Relaxed surfaces of SrGa2Si2O8 (P21/c)

Miller indices refer to the conventional cell with roughly a = 8.4 Å, b = 9.5 Å, c = 9.0 Å, beta = 90.7°. A slab's termination, or an adsorbate's site, needn't be the most stable one. Unless it was free, the lattice is the bulk crystal's, which may come from another functional.

A (011) slab (16 Ga, 64 O, 16 Si and 8 Sr atoms), relaxed in r2SCAN:
104
Lattice="8.4059 0 0 -0.1131 13.1014 0 0 0 28.8066" pbc="T T F"
O 0.886 8.303 7.866
O 4.107 5.469 8.064
Sr 6.446 12.129 8.237
O 6.685 8.445 8.607
Si 8.25 8.899 8.868
O 8.13 10.574 8.928
O 4.412 2.937 9.027
Sr 2.299 6.737 8.957
Si 4.505 4.546 9.272
O 4.866 10.646 9.362
O 3.921 13.02 9.409
O 0.436 0.101 9.471
O 8.379 2.76 9.567
O 6.464 0.903 9.692
Ga 5.412 8.937 9.71
Ga 4.729 1.508 10.018
O 5.99 4.862 9.979
Si 7.978 1.298 10.134
Ga 7.629 4.288 10.054
Ga 0.676 11.54 10.176
Si 3.842 11.629 10.217
O 4.013 7.977 10.435
O 0.282 8.475 10.408
O 2.376 11.007 10.382
O 3.419 4.956 10.464
O 0.487 5.517 10.526
O 6.009 8.776 11.676
O 4.457 11.732 11.74
O 8.014 1.31 11.767
O 8.212 11.465 11.819
O 4.738 1.577 11.867
Si 4.519 8.082 11.992
Ga 7.811 8.326 11.952
Ga 3.572 5.22 12.2
Si 0.481 5.522 12.158
O 2.32 2.62 12.257
O 8.167 4.098 12.568
O 7.873 6.658 12.75
Ga 0.617 2.448 12.773
O 1.926 5.804 12.837
O 4.626 6.668 12.765
Si 3.787 2.413 12.88
O 3.559 9.049 12.859
O 4.44 3.9 13.13
Ga 3.54 10.87 13.066
Sr 6.193 13.041 13.102
O 0.35 9.259 13.23
Si 0.387 10.887 13.211
O 1.878 11.41 13.624
O 3.752 1.614 14.307
Sr 6.281 5.292 14.252
O 0.499 1.651 14.43
O 7.794 11.451 14.377
O 4.541 11.487 14.5
Sr 2.012 7.809 14.554
O 6.415 1.692 15.182
Si 7.906 2.214 15.595
O 7.943 3.843 15.577
Sr 2.1 0.06 15.705
Ga 4.752 2.232 15.74
O 3.852 9.201 15.676
O 4.733 4.052 15.947
Si 4.506 10.688 15.927
O 3.667 6.433 16.041
O 6.366 7.297 15.97
Ga 7.676 10.653 16.033
O 0.42 6.443 16.057
O 0.126 9.003 16.238
O 5.973 10.481 16.55
Si 7.812 7.58 16.648
Ga 4.72 7.882 16.606
Si 3.774 5.019 16.814
Ga 0.482 4.775 16.854
O 3.554 11.524 16.939
O 0.081 1.636 16.988
O 0.279 11.791 17.04
O 3.836 1.37 17.067
O 2.284 4.326 17.131
O 7.806 7.584 18.281
O 4.874 8.145 18.343
O 5.917 2.095 18.424
O 8.011 4.627 18.398
O 4.28 5.124 18.372
Si 4.451 1.473 18.59
Ga 7.616 1.561 18.631
Si 0.315 11.804 18.672
O 2.303 8.239 18.827
Ga 0.664 8.813 18.752
Ga 3.564 11.593 18.788
Ga 2.881 4.165 19.096
O 1.828 12.198 19.114
O -0.086 10.341 19.24
O 7.857 13.001 19.335
O 4.372 0.082 19.397
O 3.426 2.455 19.444
Si 3.788 8.555 19.534
Sr 5.994 6.365 19.849
O 3.881 10.165 19.779
O 0.163 2.527 19.879
Si 0.042 4.202 19.938
O 1.608 4.656 20.2
Sr 1.846 0.972 20.57
O 4.186 7.633 20.742
O 7.407 4.799 20.94

A (211) slab (24 Ga, 96 O, 24 Si and 12 Sr atoms), relaxed in r2SCAN with the first 68 atoms held:
156
Lattice="13.1019 0 0 -0.6366 15.6146 0 0 0 28.5458" pbc="T T F"
O 2.257 9.023 11.894
O 4.548 7.617 12.018
O 12.586 9.5 12.047
Ga 10.637 1.749 12.125
O 1.01 15.313 12.113
O 2.081 4.774 12.202
Si 2.158 1.236 12.316
O 3.771 1.391 12.257
Si 10.307 14.378 12.709
O 10.384 10.84 12.822
O 8.694 14.224 12.768
O 11.456 0.301 12.911
Ga 1.828 13.866 12.9
O -0.121 6.115 12.977
O 7.918 7.997 13.007
O 10.208 6.592 13.131
O 10.622 3.185 13.217
O 7.174 2.487 13.282
O 7.872 5.394 13.317
Si 4.885 13.477 13.284
Si 1.36 5.57 13.406
O 3.52 14.339 13.441
Sr 6.343 10.053 13.588
Si 8.687 6.746 13.726
Ga 4.037 7.04 13.696
O 1.646 1.671 13.804
O 5.017 5.506 13.824
O 2.234 6.874 13.845
O 6.042 14.499 13.816
O 11.022 13.58 13.927
O 4.811 12.094 14.128
Ga 11.62 6.216 14.222
Sr 0.987 9.099 14.197
Ga 11.006 11.768 14.24
Sr 5.282 1.003 14.349
Ga 7.751 3.886 14.324
Ga 7.728 13.948 14.306
O 0.821 13.622 14.418
O 7.712 12.137 14.619
O 4.035 3.228 14.701
O 1.252 4.596 14.722
O 4.623 8.431 14.742
O -0.41 11.217 14.73
Ga 2.232 3.062 14.85
Si 10.684 3.356 14.82
Sr 13.028 0.049 14.958
Si 4.909 4.532 15.14
O 2.112 11.377 15.104
O 11.498 4.708 15.229
O 8.748 6.916 15.329
O 12.197 7.615 15.264
Si 0.747 12.239 15.262
O 9.163 3.51 15.415
O 11.453 2.105 15.539
O 6.39 3.987 15.568
O 7.915 9.801 15.634
Ga 3.804 11.851 15.646
O 8.35 14.876 15.723
Si 8.427 11.338 15.837
O 10.04 11.492 15.778
Si 4.111 8.865 16.23
O 4.188 5.328 16.344
O 2.497 8.711 16.289
Ga 8.734 8.353 16.421
O 4.623 10.403 16.433
O 6.785 0.602 16.499
O 1.721 2.484 16.528
O 4.011 1.079 16.652
O 12.778 2.266 8.473
O 4.336 2.474 9.111
O 4.987 5.396 9.093
O 10.599 3.985 9.384
Ga 3.512 6.402 9.44
Si 11.905 3.081 9.516
O 2.672 4.716 9.502
Si 4.222 3.999 9.592
O 6.175 11.663 9.558
O 0.773 13.751 9.562
Sr 0.286 0.275 9.724
O 3.406 8.114 9.705
O 7.929 9.488 9.712
O 1.192 11.02 9.684
O 3.262 12.69 9.757
O 8.566 12.309 9.885
Si 7.522 11.022 10.136
Si 1.665 12.569 10.072
O 12.887 4.297 10.272
O 11.253 10.943 10.343
Ga 4.64 11.846 10.502
Ga 10.227 12.356 10.513
O 11.698 1.905 10.702
Ga 1.414 3.88 10.788
Ga 4.813 1.965 10.883
O 7.586 3.634 10.937
Sr 11.045 5.687 10.881
Sr 7.131 14.641 10.908
O 1.601 2.079 11.046
O 6.425 1.165 11.149
O 4.625 3.833 11.159
Si 3.711 8.776 11.206
O 10.735 13.919 11.19
O 10.22 8.657 11.298
O 4.553 10.141 11.253
Ga 0.996 10.252 11.253
Sr 6.293 5.492 11.531
Ga 8.451 9.02 11.463
O 8.91 1.269 11.62
Si 11.104 9.966 11.638
Si 7.603 2.257 11.689
O 7.654 10.725 11.78
O 1.584 12.333 11.808
O 5.304 13.111 11.759
O 4.048 13.383 16.737
O 0.328 12.605 16.787
O 11.08 14.992 16.766
Si 8.266 0.136 16.908
Si 11.768 7.844 16.857
O 10.461 8.833 16.925
Sr -0.024 4.609 17.015
Ga 10.919 1.082 17.083
O 9.15 1.445 17.248
Si 2.558 1.326 17.339
Ga 4.636 15.464 17.293
O 1.079 15.575 17.292
O 1.644 6.269 17.387
O -0.156 8.937 17.396
O 7.999 11.798 17.355
O 4.668 8.023 17.5
O 11.785 6.467 17.609
Sr 11.603 11.076 17.637
Sr 8.326 4.415 17.665
Ga 1.456 8.137 17.663
Ga 4.855 6.221 17.758
O 7.673 8.197 17.844
Ga 8.507 13.361 18.033
Ga 0.993 13.87 18.043
O 7.481 14.774 18.203
O 6.484 5.804 18.273
Si 11.212 14.694 18.41
Si 3.967 13.147 18.474
O 10.168 13.407 18.66
O 11.442 0.614 18.834
O 2.863 1.988 18.841
Sr 5.983 9.827 18.822
O 2.37 13.027 18.789
O 4.44 14.696 18.862
O 3.597 5.385 19.044
Si 2.047 6.103 18.954
Si 7.466 7.021 19.03
O 4.859 11.965 18.984
O -0.543 14.054 18.988
Ga 2.757 3.7 19.106
O 8.772 6.117 19.161
O 1.933 7.628 19.435
O 1.282 4.706 19.453
O 6.593 7.836 20.072

A (211) slab (40 Ga, 160 O, 40 Si and 20 Sr atoms), relaxed in r2SCAN with the first 68 atoms held:
260
Lattice="13.1019 0 0 -0.6366 15.6146 0 0 0 35.5882" pbc="T T F"
O 9.163 3.51 15.415
O 11.453 2.105 15.539
O 6.39 3.987 15.568
O 7.915 9.801 15.634
Ga 3.804 11.851 15.646
O 8.35 14.876 15.723
Si 8.427 11.338 15.837
O 10.04 11.492 15.778
Si 4.111 8.865 16.23
O 4.188 5.328 16.344
O 2.497 8.711 16.289
Ga 8.734 8.353 16.421
O 4.623 10.403 16.433
O 6.785 0.602 16.499
O 1.721 2.484 16.528
O 4.011 1.079 16.652
O 3.79 13.287 16.738
Si 11.791 7.964 16.805
O 0.341 12.589 16.803
O 1.04 15.496 16.838
Si 8.266 0.057 16.927
O 10.425 8.826 16.963
Sr 0.147 4.54 17.109
Si 2.49 1.233 17.247
Ga 10.943 1.527 17.217
O -0.154 8.986 17.337
O 7.915 11.773 17.325
O 11.286 15.608 17.345
O 9.139 1.361 17.366
O 4.826 8.067 17.448
O 11.717 6.581 17.649
Ga 5.424 0.703 17.743
Sr 7.893 3.586 17.718
Ga 4.81 6.255 17.761
Ga 1.532 8.435 17.827
Ga 0.918 13.988 17.845
O 7.727 8.11 17.939
Sr 11.551 11.105 17.87
O 1.516 6.624 18.14
O 10.304 13.329 18.222
O 7.521 14.697 18.243
O 11.529 2.918 18.263
O 6.495 5.704 18.251
Si 3.851 13.458 18.341
Ga 8.501 13.164 18.371
Sr 6.195 10.151 18.479
O 9.018 5.865 18.626
Si 11.178 14.634 18.661
O 2.552 1.404 18.85
O 6.001 2.102 18.785
Si 7.653 6.726 18.783
O 4.665 14.81 18.75
O 2.33 13.612 18.936
O 4.62 12.206 19.06
O -0.443 14.089 19.09
O 1.719 4.288 19.156
Ga 10.71 6.338 19.167
O 2.154 9.363 19.245
O 3.844 5.98 19.299
Si 2.23 5.826 19.358
O 9.403 3.198 19.81
Si 11.017 3.353 19.751
Ga 2.537 2.84 19.942
O 10.457 15.429 19.865
O 11.528 4.89 19.954
O -0.048 10.704 20.02
O 7.99 12.586 20.049
O 10.28 11.181 20.173
O -0.047 2.162 8.564
O 4.306 2.586 9.138
O 10.572 3.436 9.235
O 4.894 5.506 9.271
O 1.05 13.759 9.361
Si 12.01 2.839 9.532
O 1.442 10.995 9.612
O 6.405 11.673 9.554
O 3.506 12.662 9.637
Sr 0.502 0.161 9.723
Si 4.165 4.072 9.724
O 2.607 4.764 9.689
Ga 3.396 6.476 9.657
O 8.336 9.668 9.672
O 3.138 8.191 9.799
Si 1.904 12.558 9.869
Si 7.741 11.09 10.221
O 8.72 12.435 10.19
O 11.438 11.03 10.281
O 12.707 4.14 10.425
Ga 4.825 11.766 10.424
O 11.844 1.659 10.749
Ga 4.875 1.966 10.833
Ga 10.398 12.388 10.843
Ga 1.298 3.888 10.889
Sr 7.239 14.566 10.909
O 6.554 1.283 10.955
Sr 10.261 4.824 11.009
O 1.784 2.123 11.06
O 7.923 3.723 11.095
O 4.718 3.819 11.242
Si 3.659 8.834 11.244
O 4.684 10.07 11.175
Ga 1.203 10.514 11.312
Ga 8.667 9.035 11.389
O 10.916 14.026 11.384
O 8.974 1.226 11.611
Sr 6.317 5.58 11.58
O 10.454 8.822 11.602
Si 11.372 10.13 11.632
O 1.702 12.382 11.65
Si 7.703 2.255 11.672
O 5.398 13 11.746
O 7.684 10.614 11.831
O 4.405 7.526 11.933
Ga 10.695 1.669 12.106
O 2.369 9.313 12.11
O 1.054 15.342 12.089
O 3.945 1.181 12.193
O -0.241 9.816 12.175
Si 2.312 1.221 12.288
O 2.04 4.735 12.321
O 7.924 7.715 12.487
O 10.598 11.261 12.616
Ga 1.779 13.817 12.804
O 8.739 14.138 12.825
Si 10.346 14.44 12.862
O -0.078 6.156 13.061
O 10.199 6.443 13.085
O 11.341 0.353 13.196
O 10.596 3.201 13.171
Si 4.883 13.412 13.222
O 7.174 2.381 13.258
O 3.493 14.221 13.349
O 7.89 5.32 13.38
Si 1.353 5.574 13.499
Si 8.685 6.715 13.583
Ga 4.038 7.036 13.7
Sr 6.257 10.132 13.661
O 1.808 1.668 13.779
O 6.027 14.473 13.757
O 5.084 5.566 13.861
O 2.258 6.873 13.907
O 4.798 12.059 14.123
O 11.05 13.664 14.101
Ga 11.618 6.215 14.183
Ga 7.731 3.77 14.315
Sr 0.961 9 14.272
Ga 11.05 11.858 14.295
Ga 7.7 13.94 14.334
Sr 5.284 0.976 14.358
O 0.822 13.574 14.366
O 4.063 3.251 14.676
O 4.619 8.441 14.731
O 7.675 12.141 14.656
Si 10.681 3.351 14.801
O 1.271 4.609 14.827
O -0.418 11.191 14.783
Ga 2.266 3.081 14.855
Sr 13.096 0.104 14.962
Si 4.926 4.55 15.137
O 8.651 7.116 15.132
O 2.116 11.357 15.113
O 11.49 4.705 15.211
O 12.141 7.62 15.26
Si 0.756 12.224 15.264
Si 5.586 2.467 20.324
O 7.302 7.07 20.328
O 7.953 9.986 20.377
O 4.226 3.334 20.475
O 10.792 7.575 20.456
Si 1.416 10.141 20.451
Sr 6.348 14.587 20.626
Ga 4.076 11.609 20.734
O 6.76 3.5 20.805
O 5.071 10.082 20.762
Si 8.762 11.34 20.788
O 11.768 2.55 20.932
O 1.722 6.25 20.857
O 2.278 11.44 20.912
O 5.52 1.117 21.222
Sr 1.057 13.715 21.23
Ga 11.743 0.751 21.254
Ga 8.393 2.833 21.293
Sr 5.38 5.691 21.316
Ga 11.713 10.921 21.274
Ga 7.826 8.476 21.405
O 8.393 1.027 21.487
O 1.543 2.632 21.465
O 4.084 7.818 21.682
O 1.258 9.125 21.727
O 0.314 0.217 21.831
O 4.533 13.023 21.809
Sr 0.084 4.559 21.927
Ga 2.303 7.655 21.888
Si 10.759 7.976 22.005
Si 4.988 9.117 22.089
O 2.849 0.47 22.24
O 11.553 9.371 22.208
O 12.269 12.31 22.33
Si 1.458 1.279 22.366
O 8.847 11.49 22.417
O 8.102 14.338 22.393
O 9.244 8.248 22.503
O 6.42 8.535 22.527
Si 9.098 0.251 22.727
O 10.705 0.553 22.763
Ga 4.562 0.874 22.784
O 8.845 3.43 22.972
O 11.519 6.976 23.101
O 4.302 9.956 23.267
Si 4.03 13.47 23.3
O 6.582 4.875 23.413
O 2.396 13.51 23.395
O 3.972 5.378 23.478
Ga 8.749 13.022 23.482
O 4.651 14.964 23.499
O 1.937 7.165 23.656
O 0.944 1.691 23.842
O 11.759 4.077 23.757
O 4.639 2.309 23.939
Si 11.741 12.436 23.916
Si 8.071 4.561 23.956
O 8.989 5.869 23.986
Sr 0.025 9.111 24.008
O 10.469 13.465 23.977
O 8.527 0.665 24.204
Ga 10.776 5.655 24.199
Ga 5.138 4.177 24.276
Si 2.682 5.857 24.344
O 1.623 10.872 24.346
O 1.658 4.621 24.413
O 11.52 10.968 24.493
O 4.558 12.567 24.528
Sr 9.182 9.867 24.579
O -0.212 13.408 24.633
Sr 12.204 0.125 24.679
Ga 9.046 2.303 24.745
Ga 5.043 10.803 24.699
Ga 1.467 12.725 24.755
O 7.6 13.031 24.839
Ga 1.516 2.925 25.164
O 6.737 10.551 25.163
O 8.005 3.661 25.307
O 10.723 2.256 25.398
Si 11.702 3.601 25.367
Si 4.438 2.133 25.719
O 3.204 6.5 25.789
O 11.107 5.023 25.916
Ga 2.945 8.215 25.932
O 3.734 9.927 25.899
Si 2.176 10.618 25.864
Sr 5.84 14.53 25.865
O 2.836 2.029 25.951
O -0.064 3.018 26.034
O 4.9 3.696 25.976
Si 7.434 11.852 26.056
O 5.292 0.932 26.227
O 1.448 9.185 26.317
O 8.872 11.255 26.353
O 2.036 12.105 26.451
O 6.388 12.529 27.024
